Relaxed point defects in MgHgSeS (R3m)

Each is one defect in a periodic cell, named by the atoms that it adds and removes. Nearby atoms may have rearranged, and its site needn't be the most stable one. Unless it was free, the lattice is the bulk crystal's, which may come from another functional.

One Mg vacancy (Hg16Mg15S16Se16), relaxed in r2SCAN+rVV10:
63
Lattice="8.3446 -4.8178 -6.807 0 9.6355 -6.807 8.3446 4.8178 6.807" pbc="T T T"
Se 8.345 2.472 -9.409
Se 6.313 5.991 -9.409
Se 10.376 5.991 -9.409
Mg 6.269 -1.202 -6.812
Mg 10.42 -1.202 -6.812
Mg 4.161 2.402 -6.777
Mg 8.345 2.414 -6.819
Mg 12.528 2.402 -6.777
Mg 2.093 6.03 -6.812
Mg 6.263 6.02 -6.819
Mg 10.426 6.02 -6.819
Mg 14.596 6.03 -6.812
Mg 4.169 9.626 -6.812
Mg 8.345 9.648 -6.777
Mg 12.52 9.626 -6.812
S 8.345 -2.322 -6.297
S 2.161 8.388 -6.297
S 14.528 8.388 -6.297
S 6.254 1.224 -6.185
S 10.435 1.224 -6.185
S 4.187 4.804 -6.185
S 8.345 4.818 -6.16
S 12.502 4.804 -6.185
S 6.278 8.425 -6.185
S 10.412 8.425 -6.185
Hg 8.345 -2.461 -3.876
Hg 2.041 8.457 -3.876
Hg 14.648 8.457 -3.876
Hg 6.288 1.169 -3.638
Hg 10.401 1.169 -3.638
Hg 8.345 4.818 -3.61
Hg 4.156 4.861 -3.638
Hg 12.533 4.861 -3.638
Hg 6.213 8.423 -3.638
Hg 10.476 8.423 -3.638
Se 8.345 -0.066 -2.57
Se 4.149 0.032 -2.616
Se 12.541 0.032 -2.616
Se 2.102 3.577 -2.616
Se 6.245 3.606 -2.584
Se 10.444 3.606 -2.584
Se 14.587 3.577 -2.616
Se 8.345 7.242 -2.584
Se 4.115 7.26 -2.57
Se 12.574 7.26 -2.57
Se 6.298 10.844 -2.616
Se 10.391 10.844 -2.616
Mg 6.246 3.606 0.017
Mg 10.443 3.606 0.017
Mg 8.345 7.241 0.017
S 4.176 2.411 0.652
S 8.345 2.425 0.654
S 12.514 2.411 0.652
S 6.273 6.014 0.654
S 10.416 6.014 0.654
S 8.345 9.632 0.652
Hg 4.144 2.392 3.233
Hg 12.546 2.392 3.233
Hg 8.345 2.646 3.205
Hg 6.464 5.903 3.205
Hg 10.225 5.903 3.205
Hg 8.345 9.669 3.233
Se 8.345 4.818 4.606

P in place of one S atom (Hg12Mg12PS11Se12, charge +1), loosely relaxed in r2SCAN+rVV10:
48
Lattice="-8.3446 2.4089 -6.807 -2.0862 -8.4311 -6.807 -10.4308 1.2044 6.807" pbc="T T T"
Mg -10.428 -5.993 -13.573
Hg -10.493 -3.538 -10.335
Se -12.545 -4.857 -9.278
Se -8.395 -4.794 -9.331
Mg -8.046 -4.779 -6.772
Mg -14.547 -1.346 -6.84
Mg -10.374 -1.219 -6.781
Mg -12.743 -4.7 -6.735
S -6.004 -6.083 -6.322
Mg -16.731 -4.813 -6.196
S -8.272 -2.393 -6.172
S -10.39 1.188 -6.18
S -14.655 -6.038 -6.06
S -16.678 -2.41 -6.12
S -12.449 -2.389 -6.087
P -9.701 -6.454 -5.746
Hg -11.235 -5.436 -4.144
Hg -6.202 -6.16 -3.78
Hg -14.654 1.224 -3.791
Se -8.753 -6.972 -3.671
Hg -4.256 -2.534 -3.66
Hg -10.414 1.201 -3.662
Hg -8.297 -2.451 -3.626
Hg -16.735 -2.281 -3.482
Hg -12.516 -2.187 -3.483
Hg -6.36 1.223 -3.51
Hg -14.67 -6.09 -3.364
Se -6.297 -3.799 -2.602
Se -14.597 -3.569 -2.635
Se -4.283 -0.106 -2.613
Se -16.717 0.141 -2.564
Se -10.464 -3.552 -2.533
Se -2.099 -3.543 -2.541
Se -8.422 -0.051 -2.528
Se -12.604 0.22 -2.54
Mg -14.449 -3.586 -0.067
Mg -4.128 -0.062 -0.051
Mg -10.437 -3.671 0.045
Mg -8.295 -0.27 0.032
Mg -16.649 0.033 0.014
Mg -12.538 0.017 0.028
S -6.156 -1.39 0.478
S -10.479 -1.251 0.61
S -14.593 -1.207 0.608
S -12.479 -4.833 0.717
S -16.717 2.417 0.691
Hg -10.484 -1.117 3.137
Se -10.367 1.251 4.271

P in place of one S atom (Hg12Mg12PS11Se12, atomic moments summing to 0.5 μB), relaxed in r2SCAN+rVV10:
48
Lattice="-8.3446 2.4089 -6.807 -2.0862 -8.4311 -6.807 -10.4308 1.2044 6.807" pbc="T T T"
Hg -10.458 -3.552 -10.355
Se -12.522 -4.885 -9.318
Se -8.387 -4.817 -9.294
Mg -2.147 -8.396 -6.793
Mg -12.983 -4.574 -6.831
Mg -14.611 -1.256 -6.844
Mg -10.388 -1.206 -6.798
Mg -8.028 -4.768 -6.721
S -5.983 -6.064 -6.271
Mg -16.898 -4.769 -6.26
S -14.866 -6.017 -6.181
S -12.516 -2.275 -6.153
S -10.426 1.192 -6.158
S -16.72 -2.376 -6.116
S -8.296 -2.38 -6.131
P -9.514 -6.515 -5.629
Hg -11.567 -5.404 -4.706
Hg -6.232 -6.196 -3.708
Hg -14.492 1.332 -3.663
Hg -8.391 -2.504 -3.55
Hg -4.227 -2.484 -3.616
Hg -10.392 1.124 -3.627
Se -8.765 -6.931 -3.51
Hg -14.482 -6.076 -3.477
Hg -12.369 -2.411 -3.53
Hg -16.727 -2.299 -3.471
Hg -6.293 1.172 -3.456
Se -10.4 -3.846 -2.573
Se -6.269 -3.764 -2.601
Se -14.591 -3.576 -2.626
Se -2.062 -3.56 -2.555
Se -12.547 0.034 -2.56
Se -4.145 -0.048 -2.614
Se -16.635 0.126 -2.559
Se -8.375 -0.072 -2.474
Mg -14.449 -3.578 -0.056
Mg -10.448 -3.598 -0.018
Mg -16.674 0.024 0.015
Mg -12.563 0.023 0.01
Mg -4.155 -0.032 -0.041
Mg -8.284 -0.223 0.107
S -6.159 -1.349 0.559
S -14.607 -1.205 0.633
S -10.488 -1.205 0.647
S -12.462 -4.818 0.701
S -16.821 2.397 0.736
Hg -10.418 -1.085 3.217
Se -10.222 1.275 4.279

P in place of one S atom (Hg24Mg24PS23Se24, charge -1), relaxed in r2SCAN+rVV10:
96
Lattice="12.5169 7.2266 0 12.5169 -7.2266 0 -4.1723 4.8178 -13.6141" pbc="T T T"
S 4.147 -0.004 -13.027
S 8.333 -0.007 -13.006
S 12.519 0.006 -13.044
S -2.099 3.606 -13.004
S 2.066 3.617 -12.985
S 6.253 3.608 -12.986
S 10.423 3.604 -13
S 14.599 3.612 -12.994
S 18.768 3.605 -12.999
S 4.168 7.226 -12.997
S 8.335 7.203 -13.042
S 12.5 7.221 -12.996
Hg 4.13 0.017 -10.484
Hg 12.54 0.016 -10.495
Hg 8.336 7.183 -10.497
Hg 8.327 -0.042 -10.435
Hg -2.131 3.619 -10.432
Hg 2.061 3.625 -10.431
Hg 6.255 3.59 -10.434
Hg 10.424 3.588 -10.444
Hg 14.626 3.622 -10.438
Hg 18.811 3.634 -10.425
Hg 4.192 7.242 -10.442
Hg 12.492 7.233 -10.442
Se 6.197 -1.176 -9.419
Se 10.47 -1.181 -9.444
Se -0.025 2.413 -9.379
Se 4.15 2.41 -9.374
Se 8.341 2.384 -9.379
Se 12.53 2.41 -9.387
Se 16.706 2.418 -9.374
Se 2.091 6.042 -9.384
Se 6.258 6.006 -9.376
Se 10.416 6.003 -9.382
Se 14.583 6.032 -9.375
Se 8.337 9.566 -9.421
Mg 6.208 -1.191 -6.82
Mg 10.446 -1.195 -6.848
Mg 14.611 -1.195 -6.807
Mg -0.038 2.414 -6.804
Mg 4.141 2.412 -6.796
Mg 8.332 2.374 -6.804
Mg 12.527 2.413 -6.808
Mg 16.705 2.419 -6.796
Mg 20.847 2.358 -6.821
Mg 6.247 5.993 -6.798
Mg 10.417 5.995 -6.803
Mg 14.569 6.029 -6.797
P 8.327 -2.419 -6.473
S 12.546 -2.405 -6.2
S 2.053 1.21 -6.184
S 6.217 1.231 -6.178
S 10.45 1.228 -6.195
S 14.612 1.212 -6.188
S 18.749 1.153 -6.173
S 4.158 4.812 -6.178
S 8.334 4.789 -6.191
S 12.502 4.811 -6.178
S 16.629 4.823 -6.18
S 10.431 8.381 -6.178
Hg 8.359 -2.409 -4.082
Hg 12.421 -2.453 -3.648
Hg 16.681 -2.415 -3.614
Hg 6.334 1.143 -3.615
Hg 10.347 1.142 -3.641
Hg 2.086 1.197 -3.622
Hg 14.596 1.2 -3.626
Hg 18.783 1.298 -3.61
Hg 22.935 1.299 -3.617
Hg 8.348 4.823 -3.63
Hg 12.507 4.816 -3.616
Hg 16.768 4.775 -3.618
Se 14.567 -3.602 -2.589
Se 10.317 -3.548 -2.552
Se 4.173 -0.007 -2.585
Se 12.503 -0.014 -2.602
Se 16.705 0.008 -2.576
Se 20.86 0.002 -2.584
Se 6.258 3.591 -2.59
Se 10.424 3.578 -2.586
Se 14.615 3.622 -2.583
Se 18.885 3.682 -2.56
Se 12.49 7.234 -2.58
Se 8.345 -0.132 -2.547
Mg 10.418 -3.619 -0.007
Mg 14.588 -3.621 -0.023
Mg 4.156 -0.004 -0.02
Mg 8.335 -0.006 -0.001
Mg 12.508 -0.022 -0.039
Mg 16.681 -0.005 -0.01
Mg 20.858 -0.007 -0.019
Mg 6.263 3.617 -0.026
Mg 10.424 3.609 -0.02
Mg 14.592 3.609 -0.018
Mg 18.753 3.618 -0.019
Mg 12.506 7.221 -0.014

One interstitial Ag atom (AgHg13Mg13S13Se13), relaxed in r2SCAN+rVV10 with the lattice free:
53
Lattice="-6.2934 -6.0558 6.8361 -8.3912 2.4223 -6.8361 2.0978 -8.4781 -6.8361" pbc="T T T"
Hg -6.049 -3.558 -10.599
Hg -4.169 -7.281 -10.523
Hg -8.341 -7.232 -10.486
Se -8.251 -4.705 -9.471
Se -6.269 -8.423 -9.409
Se -4.131 -4.87 -9.432
Mg -10.456 -8.514 -6.865
Mg -8.377 -4.802 -6.865
Mg -4.186 -4.834 -6.852
Mg -6.299 -1.212 -6.863
Mg -6.274 -8.483 -6.828
Mg -2.097 -8.48 -6.841
S -6.297 -6.042 -6.276
S -8.363 -9.697 -6.214
S -4.183 -9.698 -6.21
S -10.488 -6.058 -6.185
S -2.108 -6.064 -6.21
S -8.398 -2.398 -6.214
S -4.2 -2.416 -6.239
Hg -6.48 -5.886 -3.763
Hg -4.187 -9.752 -3.65
Hg -8.313 -9.747 -3.664
Hg -2.153 -6.033 -3.65
Hg -4.197 -2.396 -3.687
Hg -8.38 -2.33 -3.664
Hg -10.488 -6.058 -3.444
Se -2.044 -11.093 -2.635
Se -6.255 -10.951 -2.572
Se -12.648 -7.271 -2.611
Se -8.357 -7.321 -2.611
Se -4.386 -7.219 -2.635
Se -10.459 -3.58 -2.611
Se -6.303 -3.569 -2.596
Se -2.157 -3.644 -2.572
Se -4.194 -0.002 -2.589
Ag -2.097 -8.48 -1.991
Mg -6.304 -10.916 0.008
Mg -8.387 -7.275 -0.027
Mg -4.24 -7.28 -0.029
Mg -14.676 -3.649 -0.015
Mg -10.484 -3.63 -0.027
Mg -6.307 -3.635 -0.015
Mg -2.103 -3.618 0.008
S -4.178 -12.117 0.56
S -6.311 -8.5 0.622
S -8.395 -4.855 0.597
S -4.206 -4.859 0.56
S -12.575 -4.846 0.597
S -2.096 -1.2 0.626
Hg -4.249 -5.095 3.073
Hg -8.413 -4.863 3.149
Hg -6.379 -8.519 3.172
Se -6.344 -6.101 4.24

One interstitial He atom (HeHg16Mg16S16Se16), relaxed in r2SCAN+rVV10 with the lattice free:
65
Lattice="-8.3466 -4.8189 -6.8186 0 -9.6379 6.8186 -8.3466 4.8189 6.8186" pbc="T T T"
Se -8.383 -7.226 -2.597
Se -10.457 -3.634 -2.597
Se -6.285 -3.62 -2.582
He -10.457 -6.029 -0.876
Mg -6.283 -10.852 -0.006
Mg -8.353 -7.243 0.002
Mg -4.193 -7.232 -0.006
Mg -10.457 -3.599 0.002
Mg -6.276 -3.615 -0.003
S -8.367 -12.055 0.625
S -10.457 -8.458 0.638
S -6.275 -8.443 0.624
S -12.56 -4.814 0.638
S -8.353 -4.814 0.638
S -4.193 -4.825 0.625
S -14.631 -1.206 0.625
S -10.457 -1.2 0.624
S -6.282 -1.206 0.625
S -2.11 -1.21 0.559
Hg -2.11 -1.21 3.078
Hg -8.376 -12.056 3.178
Hg -10.457 -8.444 3.185
Hg -6.287 -8.436 3.176
Hg -12.548 -4.821 3.185
Hg -8.365 -4.821 3.185
Hg -4.197 -4.817 3.178
Hg -14.636 -1.213 3.178
Hg -10.457 -1.214 3.176
Hg -6.278 -1.213 3.178
Se -12.546 -9.647 4.236
Se -8.367 -9.647 4.236
Se -4.197 -9.643 4.219
Se -14.635 -6.029 4.236
Se -10.457 -6.029 4.232
Se -6.279 -6.029 4.236
Se -2.11 -6.026 4.236
Se -12.545 -2.41 4.236
Se -8.368 -2.41 4.236
Se -4.184 -2.407 4.222
Se -10.457 1.2 4.219
Se -6.281 1.199 4.236
Mg -12.547 -9.64 6.812
Mg -8.367 -9.64 6.812
Mg -4.209 -9.636 6.792
Mg -10.457 -6.029 6.808
Mg -6.284 -6.033 6.812
Mg -2.11 -6.037 6.815
Mg -8.374 -2.413 6.812
Mg -4.214 -2.424 6.82
Mg -10.457 1.186 6.792
Mg -6.291 1.204 6.815
S -12.543 -7.233 7.439
S -8.371 -7.233 7.439
S -4.199 -7.236 7.443
S -10.457 -3.62 7.439
S -6.292 -3.624 7.442
S -8.374 -0.006 7.443
Hg -12.551 -7.238 9.99
Hg -8.362 -7.238 9.99
Hg -4.191 -7.237 9.996
Hg -10.457 -3.61 9.99
Hg -6.279 -3.617 9.994
Hg -8.37 0.001 9.996
Se -8.37 -4.824 11.038
Mg -8.358 -4.817 13.611

One interstitial Li atom (Hg16LiMg16S16Se16), relaxed in r2SCAN+rVV10 with the lattice free:
65
Lattice="-8.3741 -4.8348 -6.83 0 -9.6696 6.83 -8.3741 4.8348 6.83" pbc="T T T"
Se -8.349 -7.268 -2.575
Se -10.448 -3.618 -2.591
Se -6.28 -3.626 -2.597
Mg -8.365 -7.259 0.005
Mg -10.418 -3.6 0.018
Mg -6.281 -3.622 -0.021
S -8.378 -12.092 0.581
S -10.457 -8.475 0.616
S -6.273 -8.467 0.607
S -12.56 -4.837 0.555
S -8.357 -4.839 0.616
S -4.186 -4.831 0.581
S -14.659 -1.196 0.616
S -10.46 -1.196 0.616
S -6.278 -1.21 0.618
S -2.094 -1.21 0.618
Hg -8.283 -12.037 3.115
Hg -4.186 -4.94 3.115
Hg -10.458 -8.481 3.171
Hg -6.269 -8.469 3.169
Hg -8.354 -4.835 3.171
Hg -6.349 -1.251 3.161
Hg -2.022 -1.251 3.161
Hg -14.665 -1.195 3.171
Hg -10.455 -1.195 3.171
Hg -12.56 -4.837 3.28
Se -8.371 -9.673 4.233
Se -4.186 -9.672 4.241
Se -14.676 -6.059 4.207
Se -10.443 -6.059 4.207
Se -6.277 -6.046 4.233
Se -2.094 -6.046 4.233
Se -12.56 -2.393 4.207
Se -4.186 -2.441 4.239
Se -10.466 1.209 4.233
Se -6.298 1.217 4.239
Se -12.56 -9.644 4.255
Se -8.396 -2.433 4.255
Li -4.186 -0.002 4.904
Mg -12.56 -9.663 6.835
Mg -8.368 -9.676 6.809
Mg -4.186 -9.672 6.817
Mg -14.649 -6.043 6.792
Mg -10.47 -6.043 6.792
Mg -6.273 -6.047 6.809
Mg -2.098 -6.047 6.809
Mg -4.186 -2.475 6.848
Mg -12.56 -2.424 6.792
Mg -8.38 -2.424 6.835
Mg -10.465 1.213 6.809
Mg -6.328 1.235 6.848
S -8.368 -7.257 7.411
S -4.186 -7.256 7.448
S -12.56 -7.247 7.437
S -10.473 -3.632 7.437
S -6.289 -3.64 7.446
S -8.388 -0.004 7.446
Hg -8.462 -7.203 9.945
Hg -12.56 -7.243 9.999
Hg -4.186 -7.174 9.991
Hg -10.476 -3.634 9.999
Hg -6.287 -3.646 10.001
Hg -8.392 0 10.001
Se -8.375 -4.838 11.063
Mg -8.377 -4.841 13.639

One interstitial H atom (HHg16Mg16S16Se16), relaxed in r2SCAN+rVV10 with the lattice free:
65
Lattice="-8.3887 -4.8432 -6.8308 0 -9.6865 6.8308 -8.3888 4.8432 6.8308" pbc="T T T"
Se -8.269 -7.353 -2.587
Se -6.29 -3.639 -2.603
Se -10.495 -3.496 -2.587
Hg -10.495 -6.067 -2.524
Mg -8.346 -7.308 0.008
Mg -6.314 -3.653 -0.019
Mg -10.495 -3.585 0.008
S -2.107 -1.224 0.456
S -8.386 -12.102 0.582
S -10.495 -8.475 0.582
S -12.581 -4.863 0.582
S -8.41 -4.863 0.582
S -4.214 -4.876 0.582
S -14.667 -1.223 0.582
S -6.323 -1.223 0.582
S -6.277 -8.503 0.67
S -10.495 -1.197 0.67
H -2.107 -1.224 1.809
Hg -8.337 -12.104 3.141
Hg -10.495 -8.471 3.139
Hg -12.577 -4.865 3.139
Hg -8.414 -4.865 3.139
Hg -4.189 -4.918 3.141
Hg -14.644 -1.18 3.141
Hg -6.347 -1.18 3.141
Hg -6.316 -8.48 3.25
Hg -10.495 -1.241 3.25
Se -12.567 -9.699 4.221
Se -8.424 -9.699 4.221
Se -4.182 -9.712 4.199
Se -10.495 -6.067 4.214
Se -2.107 -6.08 4.228
Se -14.676 -6.045 4.221
Se -6.315 -6.045 4.221
Se -12.604 -2.458 4.221
Se -8.386 -2.458 4.221
Se -4.333 -2.51 4.244
Se -10.495 1.222 4.199
Se -6.312 1.204 4.228
Mg -16.675 -9.635 6.743
Mg -4.316 -9.635 6.743
Mg -10.495 1.068 6.743
Mg -12.564 -9.695 6.8
Mg -8.427 -9.695 6.8
Mg -10.495 -6.067 6.796
Mg -2.107 -6.053 6.811
Mg -14.671 -6.045 6.8
Mg -6.319 -6.045 6.8
Mg -12.603 -2.462 6.8
Mg -8.388 -2.462 6.8
Mg -4.256 -2.465 6.839
Mg -6.288 1.19 6.811
S -12.59 -7.277 7.422
S -8.401 -7.277 7.422
S -4.215 -7.259 7.413
S -10.495 -3.648 7.422
S -8.388 -0.033 7.413
S -6.325 -3.659 7.501
Hg -12.606 -7.286 9.968
Hg -8.385 -7.286 9.968
Hg -4.265 -7.261 9.971
Hg -10.495 -3.631 9.968
Hg -8.413 -0.075 9.971
Hg -6.286 -3.637 10.081
Se -8.42 -4.869 11.03

One interstitial P atom (Hg16Mg16PS16Se16, net moment 1 μB), relaxed in r2SCAN+rVV10 with the lattice free:
65
Lattice="-8.447 -4.8768 -6.8674 -0.0338 -9.6342 6.8243 -8.3603 4.7879 6.8243" pbc="T T T"
Hg -6.438 -6.017 -3.559
Hg -8.428 -2.571 -3.559
Se -6.219 -3.593 -2.555
Se -8.549 -7.175 -2.548
Se -10.486 -3.82 -2.548
S -2.561 -1.481 -0.433
Mg -10.508 -10.89 -0.002
Mg -8.443 -7.251 -0.002
Mg -14.683 -3.658 -0.002
Mg -10.499 -3.69 -0.002
Mg -6.301 -3.64 0.027
Mg -12.624 -7.29 0.084
S -6.329 -8.405 0.562
S -10.441 -1.282 0.562
S -8.33 -11.909 0.696
S -10.524 -8.477 0.657
S -12.601 -4.879 0.657
S -4.243 -4.901 0.713
S -8.391 -4.847 0.666
S -14.477 -1.262 0.696
S -6.364 -1.228 0.713
P -1.473 -0.853 1.211
Hg -6.648 -8.512 3.05
Hg -10.693 -1.505 3.05
Hg -12.449 -12.116 3.181
Hg -10.625 -8.431 3.221
Hg -12.612 -4.99 3.221
Hg -8.307 -4.798 3.214
Hg -16.715 -4.727 3.181
Hg -2.582 -1.493 3.229
Hg -4.198 -5.041 3.281
Hg -6.463 -1.119 3.281
Se -4.42 -9.552 4.057
Se -10.48 0.945 4.057
Se -12.698 -9.694 4.204
Se -14.742 -6.153 4.204
Se -8.559 -9.733 4.278
Se -6.34 -6.158 4.29
Se -10.437 -6.028 4.258
Se -1.989 -5.981 4.283
Se -12.706 -2.549 4.278
Se -8.501 -2.415 4.29
Se -6.172 1.265 4.283
Se -4.489 -2.594 4.399
Mg -4.503 -9.571 6.642
Mg -10.539 0.882 6.642
Mg -12.509 -9.66 6.783
Mg -16.368 -9.452 6.826
Mg -14.618 -6.006 6.783
Mg -10.454 -6.038 6.844
Mg -8.425 -9.628 6.859
Mg -6.288 -6.04 6.879
Mg -12.548 -2.486 6.859
Mg -8.372 -2.429 6.879
S -12.552 -7.249 7.419
S -8.376 -7.234 7.529
S -4.171 -7.246 7.473
S -10.451 -3.64 7.529
S -6.288 -3.633 7.503
S -8.359 0.007 7.473
Hg -12.497 -7.217 10.006
Hg -6.451 -3.727 10.036
Hg -8.407 -7.328 10.121
Hg -10.548 -3.621 10.121
Se -8.466 -4.89 11.177
